Relaxed crystal structures

VRh6GaH2 (Fm-3m), relaxed in r2SCAN:
{"group": "Fm-3m", "cell": {"a": 7.692}, "sites": [["V", "4a", 0, 0, 0], ["Rh", "24d", 0, 0.25, 0.25], ["Ga", "4b", 0.5, 0.5, 0.5], ["H", "8c", 0.25, 0.25, 0.25]]}

LiRh2Ga (Fm-3m), relaxed in r2SCAN:
{"group": "Fm-3m", "cell": {"a": 5.891}, "sites": [["Li", "4a", 0, 0, 0], ["Ga", "4b", 0.5, 0.5, 0.5], ["Rh", "8c", 0.25, 0.25, 0.25]]}

Li3Rh4Ga (Im-3m), relaxed in r2SCAN:
{"group": "Im-3m", "cell": {"a": 5.845}, "sites": [["Ga", "2a", 0, 0, 0], ["Li", "6b", 0, 0.5, 0.5], ["Rh", "8c", 0.25, 0.25, 0.25]]}

Li2RuRh3Ga2 (Pn-3m), relaxed in r2SCAN:
{"group": "Pn-3m", "origin": 2, "cell": {"a": 5.901}, "sites": [["Ru", "2a", 0.25, 0.25, 0.25], ["Li", "4b", 0, 0, 0], ["Ga", "4c", 0.5, 0.5, 0.5], ["Rh", "6d", 0.25, 0.75, 0.75]]}

Li2Rh4ZnGa (P4/mmm), relaxed in r2SCAN:
{"group": "P4/mmm", "cell": {"a": 4.167, "c": 5.903}, "sites": [["Ga", "1a", 0, 0, 0], ["Zn", "1d", 0.5, 0.5, 0.5], ["Li", "1c", 0.5, 0.5, 0], ["Li", "1b", 0, 0, 0.5], ["Rh", "4i", 0, 0.5, 0.248]]}

LiRh6GaH (F-43m), relaxed in r2SCAN:
{"group": "F-43m", "cell": {"a": 7.627}, "sites": [["Li", "4a", 0, 0, 0], ["Ga", "4b", 0.5, 0.5, 0.5], ["H", "4c", 0.25, 0.25, 0.25], ["Rh", "24g", 0.997, 0.25, 0.25]]}

Li2Rh4ZnGa (R-3m), relaxed in r2SCAN:
{"group": "R-3m", "cell": {"a": 4.171, "c": 20.401}, "sites": [["Ga", "3a", 0, 0, 0], ["Zn", "3b", 0, 0, 0.5], ["Li", "6c", 0, 0, 0.2492], ["Rh", "6c", 0, 0, 0.1243], ["Rh", "6c", 0, 0, 0.3745]]}

Li2Rh5Zn2Ga (R-3m), relaxed in r2SCAN:
{"group": "R-3m", "cell": {"a": 4.188, "c": 25.519}, "sites": [["Ga", "3a", 0, 0, 0], ["Zn", "6c", 0, 0, 0.2014], ["Li", "6c", 0, 0, 0.4012], ["Rh", "6c", 0, 0, 0.0996], ["Rh", "6c", 0, 0, 0.3013], ["Rh", "3b", 0, 0, 0.5]]}

Li4Rh9Zn3Ga2 (P-3m1), relaxed in r2SCAN:
{"group": "P-3m1", "cell": {"a": 4.18, "c": 15.315}, "sites": [["Zn", "1a", 0, 0, 0], ["Li", "2d", "1/3", "2/3", 0.1095], ["Ga", "2d", "1/3", "2/3", 0.7781], ["Li", "2c", 0, 0, 0.3346], ["Zn", "2d", "1/3", "2/3", 0.4422], ["Rh", "2c", 0, 0, 0.1672], ["Rh", "1b", 0, 0, 0.5], ["Rh", "2d", "1/3", "2/3", 0.2755], ["Rh", "2d", "1/3", "2/3", 0.6122], ["Rh", "2d", "1/3", "2/3", 0.9436]]}
